Relaxed structures from a DFT study of Hf on Ga's site in GaAlAs2 (P-4m2)

They can include metastable forms and reference structures, such as a clean host or a free molecule. Learned potentials proposed many of the starting structures, and made any amorphous part.

A periodic cell (Al12As24Ga11Hf, charge +1), relaxed in r2SCAN:
48
Lattice="-4.0142 -8.0284 -5.6691 4.0142 -8.0284 5.6691 -8.0284 4.0142 5.6691" pbc="T T T"
Hf -4.02 -8.016 -5.635
Al -6.054 -6.012 -2.804
As -2.017 -12.051 -1.422
As -6.007 -8.032 -1.425
As -2.004 -8.019 -1.433
As -6.02 -4.004 -1.413
As -2.012 -3.991 -1.412
Ga -4.002 -8.025 -0.004
Ga -7.987 -4.018 0.044
Ga -4.014 -4.022 0.009
As -4.001 -10.033 1.405
As -0.01 -10.02 1.408
As -8.024 -6.041 1.424
As -4.01 -6.026 1.416
As -0.006 -6.036 1.411
As -8.024 -1.993 1.421
As -4.017 -2.017 1.422
As 0.003 -13.93 1.478
As -0.003 -2.109 1.466
Al -6.01 -10.014 2.797
Al -2.009 -10.039 2.831
Al -6.012 -6.02 2.828
Al -2.009 -6.019 2.829
Al -6.019 -2.014 2.834
Al -10.007 -6.027 2.859
Al -10 -1.985 2.861
Al -2.04 -2.025 2.866
As -5.957 -12.044 4.207
As -6.009 -8.031 4.227
As -2.019 -8.031 4.226
As 1.93 -8.028 4.202
As -6.023 -4.019 4.237
As -6.003 -0.004 4.232
As -2.023 -4.031 4.255
Ga -8.023 -7.974 5.618
Ga -8.016 -0.052 5.623
Ga -4.013 -8.028 5.657
Ga -0.057 -8.039 5.69
Ga -8.023 -4.011 5.653
Ga -4.026 -4.025 5.666
Ga -0.012 -4.007 5.663
Ga -4.003 -0.006 5.661
As -4.017 -6.03 7.08
As 0.003 -6.019 7.075
As -4.011 -2.015 7.075
Al -6.026 -6.044 8.467
Al -2.003 -6.049 8.473
Al -6.02 -1.979 8.469

A periodic cell (Al12As24Ga11Hf, charge -1), relaxed in r2SCAN:
48
Lattice="-4.0142 -8.0284 -5.6691 4.0142 -8.0284 5.6691 -8.0284 4.0142 5.6691" pbc="T T T"
Al -6.056 -5.969 -2.825
As -2.039 -12.06 -1.46
As -6.023 -8.036 -1.473
As -2.045 -8.016 -1.471
As -2.035 -3.968 -1.451
As -6.03 -3.987 -1.398
Ga -8.002 -8.025 -0.031
Ga -4.045 -8.038 -0.004
Ga -0.038 -8.027 -0.028
Ga -8.026 -4 0.012
Ga -4.028 -4.023 -0.003
As -4.037 -10.053 1.406
As -0.084 -10.029 1.36
As -8.038 -6.027 1.403
As -4.017 -6.028 1.402
As -0.075 -6.013 1.352
As -8.044 -1.986 1.405
As -0.014 -13.839 1.469
As -0.018 -2.157 1.466
As -4.035 -2.11 1.488
Al -6.044 -10.056 2.823
Al -10.034 -6.036 2.827
Al -6.024 -6.025 2.804
Al -10.028 -1.96 2.828
Al -6.05 -2.02 2.831
Al -2.048 -9.976 2.869
Al -2.034 -6.112 2.873
Al -2.035 -2.089 2.867
As 1.959 -8.005 3.921
As -5.994 -8.032 4.203
As -6.058 -4.027 4.237
As -6.015 0.001 4.22
As -6.065 -12.038 4.301
As -1.825 -8.049 4.317
As -2.032 -4.074 4.268
Ga -8.029 -7.955 5.572
Ga -3.908 -8.04 5.563
Ga -8.042 -0.036 5.594
Ga -4.043 -4.04 5.667
Ga -0.022 -4.031 5.667
Hf 3.711 -7.992 5.768
Ga 1.028 -8.047 6.408
As -4.031 -6.066 7.048
As -4.019 -1.999 7.044
As -0.04 -5.954 7.148
Al -6.072 -6.063 8.363
Al -6.07 -1.938 8.356
Al -2.054 -5.996 8.511

A periodic cell (Al12As24Ga11Hf, charge -1, atomic moments summing to 1 μB), relaxed in r2SCAN:
48
Lattice="-4.0142 -8.0284 -5.6691 4.0142 -8.0284 5.6691 -8.0284 4.0142 5.6691" pbc="T T T"
Al -1.994 -10.061 -2.813
Al -6.02 -5.996 -2.795
Al -1.987 -5.985 -2.807
As -1.998 -12.07 -1.429
As -6.024 -8.022 -1.42
As -1.99 -8.018 -1.447
As -6.005 -3.989 -1.398
As -1.977 -3.986 -1.415
Ga 0.002 -12.045 0.005
Ga -8.02 -8.038 0.009
Ga -3.993 -8.023 -0.025
Ga -0.009 -8.023 -0.002
Ga -8.008 -4.01 0.004
Ga -3.982 -4.001 0.005
As -3.992 -10.023 1.381
As -0.02 -10.031 1.38
As -8.026 -6.026 1.421
As -4.011 -6.023 1.41
As -0.025 -6.016 1.381
As -8.026 -2.006 1.43
As -4.009 -2.001 1.435
As 0.007 -13.961 1.511
As 0.012 -2.046 1.493
Al -5.982 -10.039 2.807
Al -2.004 -10.033 2.827
Al -6.019 -6.033 2.831
Al -2.007 -6.024 2.833
Al 1.968 -6.01 2.79
Al -6.018 -2.01 2.844
Al -1.998 -2.024 2.866
As 1.86 -8.044 4.128
As -5.935 -12.052 4.171
As -6.035 -8.041 4.227
As -2.048 -8.033 4.242
As -6.023 -4.025 4.246
As -6.01 -0.004 4.243
As -2.021 -4.034 4.264
Hf 3.965 -7.999 5.64
Ga -4.04 -8.036 5.665
Ga -0.043 -8.041 5.662
Ga -4.019 -4.03 5.686
Ga 0.012 -4.026 5.661
Ga -8.005 0.022 5.689
As -4.016 -6.04 7.094
As 0.023 -6.039 7.073
As -4.016 -2.014 7.098
Al -6.053 -6.053 8.456
Al -1.971 -6.041 8.485

A periodic cell (Al12As24Ga11Hf, charge -3), relaxed in r2SCAN:
48
Lattice="-4.0142 -8.0284 -5.6691 4.0142 -8.0284 5.6691 -8.0284 4.0142 5.6691" pbc="T T T"
Al -2.058 -10.038 -2.834
Al -2.051 -6.003 -2.832
Al -5.966 -5.935 -2.798
As -2.018 -12.069 -1.461
As -5.994 -8.02 -1.455
As -2.016 -8.025 -1.444
As -1.997 -3.981 -1.449
As -5.999 -3.944 -1.381
Ga -0.043 -12.131 0.004
Ga -0.033 -8.051 0.041
Ga -8.007 -8.014 -0.045
Ga -4.01 -8.031 0.013
Ga -8.028 -3.984 0.016
Ga -3.986 -3.992 0.019
Ga -0.022 -3.927 0.027
As -0.045 -10.114 1.343
As -0.03 -5.972 1.334
As -0.013 -14.132 1.401
As -3.989 -10.056 1.404
As -8.05 -6.023 1.413
As -3.99 -6.011 1.421
As -8.061 -1.963 1.415
As -0.003 -1.892 1.387
As -4.008 -2.107 1.562
Al -6.008 -10.055 2.812
Al -6.023 -6.035 2.82
Al -1.991 -9.951 2.87
Al -1.979 -6.131 2.872
Al -1.938 -2.079 2.876
Al -6.061 -2.005 2.856
As 1.459 -8.028 3.816
As -6.058 -8.046 4.219
As -6.058 -4.031 4.25
As -6.037 0.025 4.232
As -6.053 -12.01 4.288
As -1.988 -4.089 4.262
As -1.849 -8.045 4.361
Hf 3.501 -8.01 5.317
Ga -3.96 -8.037 5.532
Ga 0.019 -4.052 5.682
Ga -4.013 -4.04 5.658
Ga 1.015 -8.048 6.415
As -4.012 -6.068 7.042
As -3.995 -1.991 7.032
As 0.007 -5.956 7.199
Al -6.035 -6.083 8.404
Al -6.024 -1.949 8.403
Al -2.036 -5.972 8.521

A periodic cell (Al12As24Ga11Hf, charge -3, atomic moments summing to 1 μB), relaxed in r2SCAN:
48
Lattice="-4.0142 -8.0284 -5.6691 4.0142 -8.0284 5.6691 -8.0284 4.0142 5.6691" pbc="T T T"
Al -2.008 -10.082 -2.804
Al -1.994 -5.956 -2.803
Al -6.018 -5.95 -2.819
As -6.023 -8.016 -1.464
As -2.016 -8.02 -1.461
As -2.023 -12.116 -1.438
As -6.036 -3.945 -1.407
As -1.995 -3.94 -1.422
Ga -0.032 -12.099 -0.009
Ga -8.006 -8.024 -0.031
Ga -4.024 -8.014 -0.023
Ga -0.046 -8.049 0.023
Ga -8.049 -3.971 -0.003
Ga -4.028 -3.975 -0.007
Ga -0.006 -3.97 0.025
As -0.096 -10.09 1.346
As -4.021 -10.039 1.358
As -8.051 -6.017 1.4
As -4.019 -5.995 1.388
As -0.089 -6.003 1.352
As -8.048 -1.954 1.403
As 0.024 -13.998 1.507
As -4.036 -2.068 1.494
As 0.024 -2.021 1.494
Al -6.01 -10.053 2.807
Al -6.033 -6.031 2.808
Al -6.048 -2.016 2.84
Al -2.058 -9.94 2.86
Al -2.05 -6.14 2.873
Al -1.995 -2.059 2.856
As 1.771 -8.048 3.9
As -6.04 -12.022 4.249
As -6.049 -8.042 4.217
As -2.036 -4.084 4.238
As -6.071 -4.035 4.249
As -6.031 0.01 4.231
As -1.856 -8.049 4.329
Ga -3.939 -8.041 5.519
Hf 3.702 -8.006 5.618
Ga -4.029 -4.054 5.659
Ga -0.032 -4.045 5.651
Ga 1.125 -8.023 6.406
As -4.022 -6.087 7.034
As -4.018 -2.004 7.038
As -0.026 -5.97 7.132
Al -6.073 -6.084 8.353
Al -6.074 -1.975 8.368
Al -2.024 -5.991 8.508

A periodic cell (Al12As24Ga11Hf, charge -2, atomic moments summing to 0.5 μB), relaxed in r2SCAN:
48
Lattice="-4.0142 -8.0284 -5.6691 4.0142 -8.0284 5.6691 -8.0284 4.0142 5.6691" pbc="T T T"
Al -2.006 -10.074 -2.835
Al -6.056 -5.961 -2.837
As -2.03 -12.082 -1.451
As -6.036 -8.028 -1.478
As -2.031 -8.016 -1.481
As -6.049 -3.986 -1.393
As -2.039 -3.962 -1.434
Ga -8.005 -8.021 -0.028
Ga -4.039 -8.025 -0.031
Ga -0.042 -8.032 -0.018
Ga -8.051 -3.99 0.007
Ga -4.043 -4.003 0.007
As -0.075 -6.005 1.347
As -4.028 -10.038 1.378
As -0.086 -10.048 1.353
As -8.039 -6.02 1.407
As -4.018 -6.024 1.396
As -8.043 -1.983 1.415
As -0.01 -13.857 1.496
As -0.012 -2.151 1.497
As -4.043 -2.083 1.484
Al -6.019 -10.06 2.813
Al -6.024 -6.027 2.808
Al -6.047 -2.019 2.838
Al -10.032 -1.944 2.833
Al -2.051 -9.985 2.86
Al -2.032 -6.11 2.87
Al -2.035 -2.087 2.86
As 1.931 -8.022 3.908
As -6.001 -8.037 4.206
As -6.057 -4.03 4.246
As -6.024 0.007 4.227
As -6.064 -12.025 4.278
As -1.832 -8.055 4.306
As -2.036 -4.073 4.27
Ga -8.028 -7.995 5.596
Ga -3.909 -8.041 5.562
Ga -8.048 -0.006 5.616
Hf 3.715 -8.001 5.746
Ga -4.038 -4.042 5.678
Ga -0.02 -4.04 5.67
Ga 1.1 -8.039 6.381
As -4.017 -1.993 7.049
As -4.032 -6.071 7.052
As -0.043 -5.967 7.133
Al -6.079 -6.065 8.364
Al -6.072 -1.961 8.363
Al -2.039 -5.982 8.514

A periodic cell (Al12As24Ga11Hf, atomic moments summing to 0.6 μB), relaxed in r2SCAN:
48
Lattice="-4.0142 -8.0284 -5.6691 4.0142 -8.0284 5.6691 -8.0284 4.0142 5.6691" pbc="T T T"
Al -6.017 -6.009 -2.817
As -2.003 -12.055 -1.439
As -6.009 -8.029 -1.43
As -1.994 -8.021 -1.445
As -5.975 -4.002 -1.423
As -1.98 -3.996 -1.435
Ga -8.016 -8.028 -0.007
Ga -3.994 -8.026 -0.018
Ga -7.952 -4.006 0.01
Ga -3.974 -4.013 -0.001
As -3.993 -10.031 1.39
As -0.012 -10.022 1.387
As -8.016 -6.024 1.414
As -4.005 -6.025 1.406
As -0.015 -6.038 1.385
As -8.017 -2.002 1.422
As -4.005 -2.01 1.421
As 0.012 -13.967 1.465
As 0.009 -2.085 1.465
Al -5.994 -10.015 2.796
Al -2.001 -10.034 2.825
Al -10.013 -6.03 2.846
Al -6.01 -6.022 2.824
Al -2.004 -6.027 2.824
Al -10.01 -1.987 2.847
Al -6.01 -2.011 2.833
Al -2.009 -2.022 2.854
As -5.893 -12.042 4.176
As -6.026 -8.028 4.224
As -2.042 -8.032 4.233
As 1.871 -8.032 4.156
As -6.017 -4.019 4.237
As -2.014 -4.031 4.246
As -6.004 -0.005 4.232
Ga -8.028 -8.001 5.654
Ga -4.032 -8.034 5.66
Ga -0.062 -8.038 5.674
Ga -8.026 -4.016 5.653
Ga -4.014 -4.023 5.669
Ga 0.005 -4.019 5.654
Ga -8.009 -0.026 5.658
As -4.013 -6.029 7.083
As 0.019 -6.028 7.075
As -4.011 -2.01 7.081
Al -6.039 -6.044 8.456
Al -1.984 -6.046 8.473
Al -6.044 -1.985 8.456
Hf -4.025 -4.013 11.296

A periodic cell (Al12As24Ga11Hf, charge -1), relaxed in r2SCAN:
48
Lattice="-4.0142 -8.0284 -5.6691 4.0142 -8.0284 5.6691 -8.0284 4.0142 5.6691" pbc="T T T"
Al -2.009 -10.023 -2.796
Al -6.007 -6.007 -2.8
Al -1.995 -5.989 -2.798
As -1.991 -12.04 -1.429
As -6.014 -8.013 -1.4
As -1.999 -8.002 -1.419
As -5.976 -3.982 -1.418
As -1.966 -3.976 -1.428
Ga -3.997 -12.024 -0.004
Ga -8.022 -8.011 0.015
Ga -3.996 -7.997 0.008
Ga -0.019 -8.01 0.021
Ga -7.963 -3.992 0.018
Ga -3.966 -3.998 0.009
Ga 0.034 -3.975 0.047
Ga 0.005 -12.055 0.053
As -3.998 -10.004 1.398
As -0.027 -10.01 1.388
As -8.037 -6.008 1.433
As -4.022 -6.003 1.434
As -0.03 -6.012 1.386
As -8.03 -1.984 1.432
As -4.012 -1.997 1.444
As 0.007 -14.063 1.476
As 0.005 -1.967 1.465
Al 1.968 -10.052 2.795
Al -5.999 -9.978 2.803
Al -2.003 -10.003 2.838
Al -2.007 -6.018 2.84
Al 1.962 -5.969 2.796
Al -6.034 -6.014 2.852
Al -6.025 -1.985 2.853
Al -1.995 -1.989 2.864
As -5.88 -12.02 4.146
As 1.828 -8.017 4.128
As -6.035 -8.017 4.245
As -6.008 0.016 4.247
As -2.043 -8.012 4.263
As -6.041 -3.999 4.251
As -2.012 -4.009 4.25
Ga -4.037 -8.006 5.683
Ga -0.059 -8.021 5.708
Ga -4.022 -4.004 5.669
As -4.019 -5.998 7.101
As 0.022 -6.009 7.089
As -4.024 -1.997 7.093
Al -1.981 -6.041 8.483
Hf -4.039 -3.999 11.203

A periodic cell (Al12As24Ga11Hf, charge -2, atomic moments summing to 0.5 μB), relaxed in r2SCAN:
48
Lattice="-4.0142 -8.0284 -5.6691 4.0142 -8.0284 5.6691 -8.0284 4.0142 5.6691" pbc="T T T"
Al -2.015 -9.993 -2.804
Al -6.044 -5.98 -2.722
Al -1.97 -5.99 -2.707
As -2.046 -12 -1.449
As -6.014 -8.014 -1.367
As -1.937 -8.014 -1.372
As -1.957 -3.951 -1.382
As -6.006 -3.94 -1.375
Ga -3.984 -12.015 0.006
Ga -3.958 -8.011 0.014
Ga -3.975 -3.994 0.012
Ga 0.016 -8.094 0.147
Ga -8.014 -8.045 0.05
Ga -7.984 -3.992 0.053
Ga 0.019 -3.96 0.075
As -0.017 -10.236 1.255
As -3.936 -10.016 1.412
As -3.979 -5.992 1.441
As 0.05 -6.004 1.436
As 0.025 -1.92 1.435
As -8.016 -6.013 1.458
As -8.035 -1.976 1.467
As -4 -1.999 1.473
As 0.007 -13.92 1.709
Al 1.869 -10.084 2.741
Al -5.923 -10.012 2.83
Al -1.876 -10.002 2.788
Al -5.991 -5.995 2.859
Al -1.957 -6.008 2.854
Al 2.047 -6.03 2.92
Al -6.017 -1.999 2.887
Al -1.956 -1.988 2.869
As -5.877 -12.042 4.183
As 1.832 -8.123 4.166
As -5.978 -7.999 4.216
As -2.037 -8.023 4.263
As -6.035 -4.004 4.29
As -2.003 -4.006 4.273
As -6.01 0.021 4.283
Ga -8.047 -9.143 4.967
Hf -8.081 -11.77 5.568
Ga -4.031 -7.998 5.689
Ga -0.05 -8.041 5.698
Ga -4.009 -4.014 5.692
As -4.026 -6.007 7.141
As 0.038 -6.017 7.086
As -3.978 -2.015 7.134
Al -1.962 -6.027 8.501

A periodic cell (Al24As48Ga23Hf, charge +1), relaxed in r2SCAN:
96
Lattice="8.0284 0 -11.3381 4.0142 12.0426 -5.6691 8.0284 4.0142 11.3381" pbc="T T T"
As 10.034 12.044 -12.751
As 14.045 12.044 -12.755
As 10.031 8.018 -12.745
Hf 8.029 0.003 -11.337
Ga 12.043 8.035 -11.33
Ga 12.041 12.045 -11.328
As 8.029 2.109 -9.859
As 8.029 6.044 -9.908
As 12.046 6.026 -9.915
As 8.038 10.035 -9.925
As 12.043 10.04 -9.912
As 16.043 14.044 -9.928
Al 10.069 2.025 -8.465
Al 10.043 6.025 -8.504
Al 10.038 10.034 -8.502
Al 14.052 10.039 -8.504
Al 14.048 14.047 -8.5
As 6.018 4.031 -7.078
As 10.042 4.032 -7.073
As 6.032 8.026 -7.092
As 10.034 8.03 -7.093
As 14.048 8.034 -7.094
As 6.122 12.046 -7.142
As 10.063 12.046 -7.096
As 14.051 12.043 -7.091
Ga 8.029 4.011 -5.661
Ga 12.053 4.02 -5.663
Ga 8.038 8.025 -5.667
Ga 12.041 8.039 -5.679
Ga 12.057 12.048 -5.66
Ga 16.049 12.036 -5.67
Ga 8.105 12.044 -5.634
As 4.027 2.012 -4.26
As 12.029 6.035 -4.259
As 8.027 2.007 -4.242
As 4.016 6.005 -4.24
As 8.032 6.021 -4.248
As 4.016 9.941 -4.189
As 8.034 10.028 -4.24
As 12.042 10.038 -4.25
As 16.054 10.036 -4.246
As 16.051 14.042 -4.244
As 12.042 14.055 -4.245
Al 14.036 6.06 -2.869
Al 6.022 2.017 -2.831
Al 6.03 6.024 -2.834
Al 10.034 6.031 -2.831
Al 6.056 10.021 -2.795
Al 10.044 10.036 -2.829
Al 14.045 10.045 -2.84
Al 18.059 10.043 -2.84
Al 18.03 14.039 -2.798
Al 14.042 14.051 -2.831
As 13.953 4.018 -1.478
As 2.017 4.023 -1.424
As 6.017 4.021 -1.421
As 10.012 4.018 -1.427
As 6.029 8.015 -1.402
As 10.034 8.032 -1.418
As 14.04 8.039 -1.424
As 10.035 12.044 -1.424
As 14.043 12.044 -1.423
Ga 4.021 4.024 0.005
Ga 8.016 4.019 0.005
Ga 11.975 4.017 0.032
Ga 8.036 8.025 0.014
Ga 12.034 8.037 0.001
Ga 16.056 8.101 -0.033
Ga 8.03 12.038 -0.006
Ga 12.037 12.038 -0.004
Ga 16.047 12.049 -0.005
As 4.02 2.018 1.429
As 8.027 6.02 1.428
As 12.037 6.033 1.427
As 8.026 10.038 1.42
As 12.039 10.038 1.422
As 12.042 14.054 1.413
Al 6.029 2.012 2.842
Al 6.022 6.027 2.838
Al 10.027 6.026 2.841
Al 10.03 10.033 2.828
Al 14.045 10.034 2.829
Al 10.024 14.018 2.799
Al 14.058 14.02 2.802
Al 14.015 6.036 2.872
As 6.022 4.02 4.247
As 10.032 4.017 4.245
As 10.029 8.034 4.247
As 10.027 12.039 4.244
Ga 12.042 11.979 5.636
Ga 8.026 4.02 5.661
Ga 12.031 4.013 5.668
Ga 8.021 8.037 5.664
Ga 12.033 8.03 5.662
As 8.028 6.026 7.086
Al 10.047 6.057 8.469

A periodic cell (Al24As48Ga23Hf, charge -1), relaxed in r2SCAN:
96
Lattice="8.0284 0 -11.3381 4.0142 12.0426 -5.6691 8.0284 4.0142 11.3381" pbc="T T T"
Al 10.035 6.033 -14.17
Al 10.032 9.99 -14.157
As 10.049 12.039 -12.773
As 14.033 12.035 -12.796
As 10.051 8.009 -12.714
Ga 12.065 8.012 -11.322
Ga 12.039 12.059 -11.338
As 16.016 14.027 -9.96
As 8.055 2.178 -9.854
As 12.058 6.007 -9.908
As 8.026 6.058 -9.913
As 12.057 10.039 -9.929
As 8.024 10.052 -9.924
Al 6.015 2.045 -8.489
Al 10.079 2.042 -8.485
Al 6.019 6.011 -8.502
Al 10.044 6.023 -8.51
Al 10.042 10.052 -8.528
Al 14.064 10.053 -8.517
As 6.036 4.033 -7.053
As 10.059 4.035 -7.07
As 6.035 8.033 -7.114
As 10.03 8.046 -7.122
As 14.066 8.038 -7.112
As 6.004 12.042 -7.054
As 10.06 12.052 -7.107
As 14.059 12.072 -7.126
Ga 4.031 0.004 -5.685
Ga 12.073 4.026 -5.661
Ga 8.037 8.018 -5.678
Ga 12.04 8.041 -5.709
Ga 8.053 12.047 -5.688
Ga 16.056 12.042 -5.699
Ga 12.072 12.06 -5.68
Ga 8.041 4.029 -5.646
As 4.01 1.999 -4.253
As 12.007 6.059 -4.281
As 8.049 10.034 -4.269
As 12.053 10.041 -4.274
As 16.07 10.039 -4.267
As 12.054 14.078 -4.281
As 8.048 2.014 -4.243
As 4.011 5.992 -4.244
As 8.052 6.033 -4.237
As 4.04 9.87 -4.189
As 16.055 13.98 -4.218
Al 6.029 2.02 -2.852
Al 14.042 6.083 -2.943
Al 14.059 10.043 -2.862
Al 10.062 14.05 -2.859
Al 14.045 14.055 -2.855
Al 2.006 1.99 -2.835
Al 10.035 2.12 -2.788
Al 10.038 5.919 -2.782
Al 6.034 6.015 -2.846
Al 6.065 9.996 -2.826
Al 10.053 10.024 -2.849
As 13.984 4.02 -1.71
As 10.048 8.009 -1.454
As 2.022 4.015 -1.438
As 6.039 4.016 -1.43
As 6.049 8.007 -1.404
As 14.056 8.037 -1.448
As 10.045 12.039 -1.445
As 14.058 12.045 -1.445
As 10.247 4.017 -1.302
Ga 8.139 4.014 -0.115
Ga 4.037 4.017 -0.017
Ga 8.066 8.008 0.002
Ga 12.041 8.034 -0.025
Ga 16.069 8.115 -0.038
Ga 8.018 12.037 -0.042
Ga 12.062 12.032 -0.028
Ga 16.051 12.061 -0.001
Hf 15.793 4.019 0.101
Ga 13.125 4.014 0.731
As 4.031 2.011 1.409
As 8.037 5.989 1.395
As 8.036 10.036 1.395
As 12.053 10.038 1.403
As 12.065 14.036 1.382
As 12.039 6.092 1.451
Al 10.021 13.999 2.724
Al 6.049 6.02 2.821
Al 10.029 6.023 2.815
Al 10.042 10.036 2.808
Al 14.047 14.071 2.832
As 6.035 4.013 4.231
As 10.049 4.018 4.232
As 10.046 8.035 4.224
As 10.043 12.045 4.22
Ga 8.04 4.014 5.648
Ga 8.053 8.043 5.644
Ga 12.057 11.961 5.63
Ga 12.041 8.018 5.667
As 8.055 6.037 7.05

A periodic cell (Al24As48Ga23Hf, atomic moments summing to 0.6 μB), relaxed in r2SCAN:
96
Lattice="8.0284 0 -11.3381 4.0142 12.0426 -5.6691 8.0284 4.0142 11.3381" pbc="T T T"
As 10.029 8.02 -12.754
As 10.037 12.043 -12.768
As 14.037 12.043 -12.772
Hf 8.027 0.003 -11.338
Ga 12.045 8.03 -11.342
Ga 12.037 12.043 -11.339
As 8.027 2.116 -9.867
As 12.044 6.024 -9.916
As 8.027 6.063 -9.911
As 8.041 10.041 -9.926
As 12.049 10.036 -9.92
As 16.045 14.04 -9.931
Al 10.053 2.027 -8.486
Al 10.038 6.031 -8.506
Al 6.037 10.025 -8.522
Al 10.045 10.043 -8.507
Al 14.056 10.039 -8.505
As 6.015 4.03 -7.086
As 10.048 4.031 -7.081
As 6.028 8.029 -7.094
As 10.034 8.039 -7.097
As 14.048 8.034 -7.091
As 6.132 12.045 -7.134
As 10.09 12.047 -7.092
As 14.071 12.047 -7.093
Ga 4.017 0.001 -5.672
Ga 8.03 4.014 -5.673
Ga 12.046 4.025 -5.657
Ga 4.019 7.966 -5.673
Ga 8.031 8.031 -5.671
Ga 12.037 8.043 -5.679
Ga 8.102 12.045 -5.665
Ga 12.077 12.049 -5.663
Ga 16.068 12.041 -5.666
As 4.026 2.01 -4.259
As 8.029 2.008 -4.253
As 8.026 6.022 -4.252
As 12.031 6.044 -4.255
As 4.013 5.985 -4.243
As 4.017 9.931 -4.201
As 8.041 10.034 -4.245
As 12.045 10.042 -4.247
As 16.055 10.036 -4.244
As 16.049 14.05 -4.245
As 12.045 14.054 -4.242
Al 2.024 2.023 -2.853
Al 6.027 2.009 -2.836
Al 10.032 2.01 -2.836
Al 2.007 6.019 -2.836
Al 6.022 6.016 -2.836
Al 10.027 6.027 -2.834
Al 14.03 6.043 -2.849
Al 6.042 10.019 -2.819
Al 10.042 10.036 -2.83
Al 14.047 10.042 -2.832
Al 18.048 14.036 -2.82
Al 14.048 14.051 -2.829
As 13.939 4.017 -1.47
As 2.003 4.018 -1.423
As 6.001 4.013 -1.422
As 9.981 4.017 -1.425
As 6.033 8.017 -1.414
As 10.034 8.029 -1.418
As 14.043 8.039 -1.421
As 10.034 12.046 -1.421
As 14.043 12.047 -1.416
Ga 4.003 4.014 0.004
Ga 7.995 4.016 0.003
Ga 11.97 4.015 0
Ga 8.032 8.021 0.01
Ga 12.037 8.03 0.003
Ga 16.052 8.095 -0.003
Ga 8.017 12.039 -0.016
Ga 12.037 12.044 0.005
Ga 16.053 12.06 -0.003
As 4.024 2.011 1.43
As 8.027 6.018 1.43
As 12.034 6.024 1.426
As 8.029 10.038 1.416
As 12.04 10.036 1.424
As 12.041 14.055 1.428
Al 6.027 2.015 2.842
Al 6.02 6.024 2.839
Al 10.033 6.024 2.842
Al 10.031 10.035 2.834
Al 14.049 10.043 2.832
Al 10.018 14.034 2.816
Al 14.032 6.039 2.852
As 10.038 12.038 4.245
As 6.023 4.021 4.257
As 10.038 4.016 4.251
As 10.029 8.031 4.251
Ga 8.031 4.019 5.673
Ga 8.023 8.028 5.673
Ga 12.04 8.02 5.664
As 8.026 6.021 7.099

A periodic cell (Al12As24Ga11Hf, charge +1), relaxed in HSE06:
48
Lattice="-4.0142 -8.0284 -5.6691 4.0142 -8.0284 5.6691 -8.0284 4.0142 5.6691" pbc="T T T"
Hf -4.017 -8.022 -5.644
Al -6.058 -6.009 -2.796
As -2.017 -12.052 -1.422
As -6.016 -8.031 -1.424
As -2.002 -8.023 -1.429
As -6.011 -4.001 -1.414
As -2.009 -3.995 -1.416
Ga -4.006 -8.021 -0.007
Ga -7.977 -4.012 0.04
Ga -4.008 -4.022 0.011
As -4 -10.03 1.399
As -0.012 -10.021 1.411
As -8.02 -6.033 1.42
As -4.01 -6.026 1.416
As -0.009 -6.033 1.408
As -8.023 -1.997 1.426
As -4.018 -2.013 1.419
As 0.001 -13.917 1.493
As -0.001 -2.127 1.491
Al -6.006 -10.003 2.791
Al -2.013 -10.038 2.83
Al -6.011 -6.02 2.828
Al -2.01 -6.02 2.829
Al -6.016 -2.017 2.835
Al -9.997 -6.028 2.864
Al -9.997 -1.988 2.866
Al -2.047 -2.026 2.872
As -5.926 -12.044 4.178
As -6.013 -8.028 4.231
As -2.027 -8.031 4.227
As 1.904 -8.027 4.177
As -6.023 -4.021 4.237
As -6.006 -0.009 4.234
As -2.018 -4.032 4.255
Ga -8.026 -7.968 5.622
Ga -8.018 -0.053 5.626
Ga -4.017 -8.032 5.662
Ga -0.065 -8.035 5.688
Ga -8.022 -4.013 5.658
Ga -4.025 -4.022 5.664
Ga -0.01 -4.011 5.668
Ga -4.007 -0.006 5.667
As -4.017 -6.027 7.076
As 0.004 -6.023 7.079
As -4.011 -2.015 7.077
Al -6.026 -6.051 8.461
Al -2.004 -6.059 8.468
Al -6.026 -1.972 8.461

A periodic cell (Al12As24Ga11Hf, charge -1), relaxed in HSE06:
48
Lattice="-4.0142 -8.0284 -5.6691 4.0142 -8.0284 5.6691 -8.0284 4.0142 5.6691" pbc="T T T"
Al -6.057 -5.962 -2.826
As -2.043 -12.063 -1.456
As -6.02 -8.036 -1.485
As -2.041 -8.017 -1.463
As -6.034 -3.971 -1.407
As -2.032 -3.969 -1.448
Ga -7.999 -8.025 -0.035
Ga -4.047 -8.035 -0.007
Ga -0.033 -8.029 -0.021
Ga -8.031 -3.994 0.007
Ga -4.034 -4.019 -0.009
As -4.036 -10.049 1.406
As -0.092 -10.033 1.37
As -8.039 -6.024 1.4
As -4.013 -6.024 1.4
As -0.083 -6.018 1.364
As -8.045 -1.973 1.394
As -0.007 -13.837 1.479
As -0.013 -2.156 1.467
As -4.039 -2.105 1.484
Al -6.042 -10.058 2.824
Al -10.03 -6.036 2.831
Al -6.023 -6.027 2.802
Al -10.019 -1.963 2.832
Al -6.056 -2.018 2.829
Al -2.056 -9.949 2.881
Al -2.042 -6.138 2.885
Al -2.035 -2.092 2.863
As 1.945 -8.009 3.925
As -5.996 -8.034 4.207
As -6.055 -4.029 4.234
As -6.014 0.002 4.219
As -6.069 -12.038 4.3
As -1.786 -8.048 4.345
As -2.035 -4.086 4.259
Ga -3.896 -8.041 5.539
Ga -8.033 -7.955 5.574
Ga -8.04 -0.041 5.599
Ga -4.041 -4.046 5.667
Ga -0.032 -4.028 5.664
Hf 3.713 -7.986 5.772
Ga 1.02 -8.045 6.396
As -4.029 -6.079 7.039
As -4.016 -2.001 7.041
As -0.044 -5.959 7.144
Al -6.068 -6.066 8.361
Al -6.067 -1.941 8.357
Al -2.059 -5.995 8.511
